Relaxed structures: Cu(001) on N-ended TaN(11−21) (ε-TaN structure)

The metal film is strained to fit the substrate, and the learned potential PET-MAD placed it. DFT then relaxed the substrate's upper half and the film's two nearest planes, with the rest of the film rigid.

The substrate's slab alone (30 N and 30 Ta atoms), relaxed in r2SCAN+rVV10:
60
Lattice="0.8456 5.886 0 -11.8929 0 0 0 0 26.6144" pbc="T T F"
N -8.841 0.586 5.503
N -2.894 0.586 5.503
Ta -10.957 1.137 5.502
Ta -5.011 1.137 5.502
N -6.117 2.947 5.5
N -0.17 2.947 5.5
Ta -6.36 5.121 5.502
Ta -0.413 5.121 5.502
N -10.289 5.009 5.946
N -4.342 5.009 5.946
Ta -7.876 2.227 6.273
Ta -1.929 2.227 6.273
Ta -10.901 3.452 7.27
Ta -4.955 3.452 7.27
Ta -8.658 5.393 7.268
Ta -2.711 5.393 7.268
N -10.684 1.311 7.514
N -4.737 1.311 7.514
N -6.569 4.874 7.514
N -0.622 4.874 7.514
N -8.8 3.297 7.776
N -2.854 3.297 7.776
Ta -6.525 0.669 8.24
Ta -0.579 0.669 8.24
Ta -9.493 1.805 9.216
Ta -3.546 1.805 9.216
Ta -7.229 3.767 9.216
Ta -1.282 3.767 9.216
N -11.091 3.241 9.424
N -5.144 3.241 9.424
N -8.423 5.553 9.424
N -2.477 5.553 9.424
N -7.408 1.687 9.768
N -1.462 1.687 9.768
Ta -10.203 4.901 10.213
Ta -4.257 4.901 10.214
Ta -8.048 0.139 11.139
Ta -2.102 0.141 11.138
Ta -5.78 2.104 11.136
Ta 0.167 2.101 11.133
N -7.038 3.913 11.339
N -1.089 3.915 11.335
N -9.664 1.566 11.387
N -3.716 1.57 11.388
N -5.997 0.076 11.772
N -0.049 0.074 11.773
Ta -8.811 3.231 12.163
Ta -2.855 3.231 12.17
Ta -10.249 0.186 13.053
Ta -4.308 0.189 13.053
Ta -5.837 4.231 13.138
Ta 0.102 4.232 13.125
N -7.379 5.83 13.3
N -1.432 5.842 13.299
Ta -6.872 1.42 13.616
Ta -0.927 1.415 13.614
N -9.799 4.214 13.562
N -3.844 4.226 13.566
N -6.877 3.162 14.334
N -1.005 3.176 14.28

The substrate's slab alone (30 N and 30 Ta atoms), relaxed in r2SCAN+rVV10:
60
Lattice="0.8456 5.886 0 -11.8929 0 0 0 0 26.6144" pbc="T T F"
N -8.841 0.586 5.503
N -2.894 0.586 5.503
Ta -10.957 1.137 5.502
Ta -5.011 1.137 5.502
N -6.117 2.947 5.5
N -0.17 2.947 5.5
Ta -6.36 5.121 5.502
Ta -0.413 5.121 5.502
N -10.289 5.009 5.946
N -4.342 5.009 5.946
Ta -7.876 2.227 6.273
Ta -1.929 2.227 6.273
Ta -10.901 3.452 7.27
Ta -4.955 3.452 7.27
Ta -8.658 5.393 7.268
Ta -2.711 5.393 7.268
N -10.684 1.311 7.514
N -4.737 1.311 7.514
N -6.569 4.874 7.514
N -0.622 4.874 7.514
N -8.8 3.297 7.776
N -2.854 3.297 7.776
Ta -6.525 0.669 8.24
Ta -0.579 0.669 8.24
Ta -9.493 1.805 9.216
Ta -3.546 1.805 9.216
Ta -7.229 3.767 9.216
Ta -1.282 3.767 9.216
N -11.091 3.241 9.424
N -5.144 3.241 9.424
N -8.423 5.553 9.424
N -2.477 5.553 9.424
N -7.408 1.687 9.768
N -1.462 1.687 9.768
Ta -10.204 4.9 10.219
Ta -4.257 4.9 10.219
Ta -8.048 0.139 11.139
Ta -2.102 0.139 11.139
Ta -5.78 2.103 11.135
Ta 0.166 2.103 11.135
N -7.036 3.913 11.339
N -1.09 3.913 11.339
N -9.664 1.566 11.388
N -3.717 1.566 11.388
N -5.998 0.076 11.774
N -0.051 0.076 11.774
Ta -8.808 3.231 12.165
Ta -2.861 3.231 12.165
Ta -10.249 0.186 13.054
Ta -4.303 0.186 13.054
Ta -5.841 4.229 13.135
Ta 0.105 4.229 13.135
N -7.379 5.833 13.301
N -1.432 5.833 13.301
Ta -6.869 1.413 13.617
Ta -0.923 1.413 13.617
N -9.794 4.216 13.565
N -3.848 4.216 13.565
N -6.898 3.162 14.317
N -0.951 3.162 14.317

The strained film alone (44 Cu atoms), relaxed in r2SCAN+rVV10:
44
Lattice="0.8456 5.886 0 -11.8929 0 0 0 0 26.6144" pbc="T T F"
Cu -8.274 0.022 16.589
Cu -4.954 0.557 16.589
Cu -1.634 1.092 16.589
Cu -10.206 1.627 16.589
Cu -6.886 2.162 16.589
Cu -3.565 2.697 16.589
Cu -0.245 3.232 16.589
Cu -8.817 3.767 16.589
Cu -5.497 4.303 16.589
Cu -2.177 4.838 16.589
Cu -10.749 5.373 16.589
Cu -6.614 0.289 18.34
Cu -3.294 0.824 18.34
Cu 0.027 1.359 18.34
Cu -8.546 1.894 18.34
Cu -5.225 2.429 18.34
Cu -1.905 2.965 18.34
Cu -10.478 3.5 18.34
Cu -7.157 4.035 18.34
Cu -3.837 4.57 18.34
Cu -0.516 5.105 18.34
Cu -9.089 5.64 18.34
Cu -8.273 0.022 20.137
Cu -4.953 0.557 20.137
Cu -1.633 1.092 20.137
Cu -10.205 1.627 20.137
Cu -6.885 2.162 20.137
Cu -3.564 2.697 20.137
Cu -0.244 3.233 20.137
Cu -8.816 3.768 20.137
Cu -5.496 4.303 20.137
Cu -2.176 4.838 20.137
Cu -10.748 5.373 20.137
Cu -6.613 0.289 21.918
Cu -3.293 0.825 21.918
Cu 0.028 1.36 21.918
Cu -8.545 1.895 21.918
Cu -5.224 2.43 21.918
Cu -1.904 2.965 21.918
Cu -10.477 3.5 21.918
Cu -7.156 4.035 21.918
Cu -3.836 4.57 21.918
Cu -0.515 5.105 21.918
Cu -9.088 5.64 21.918
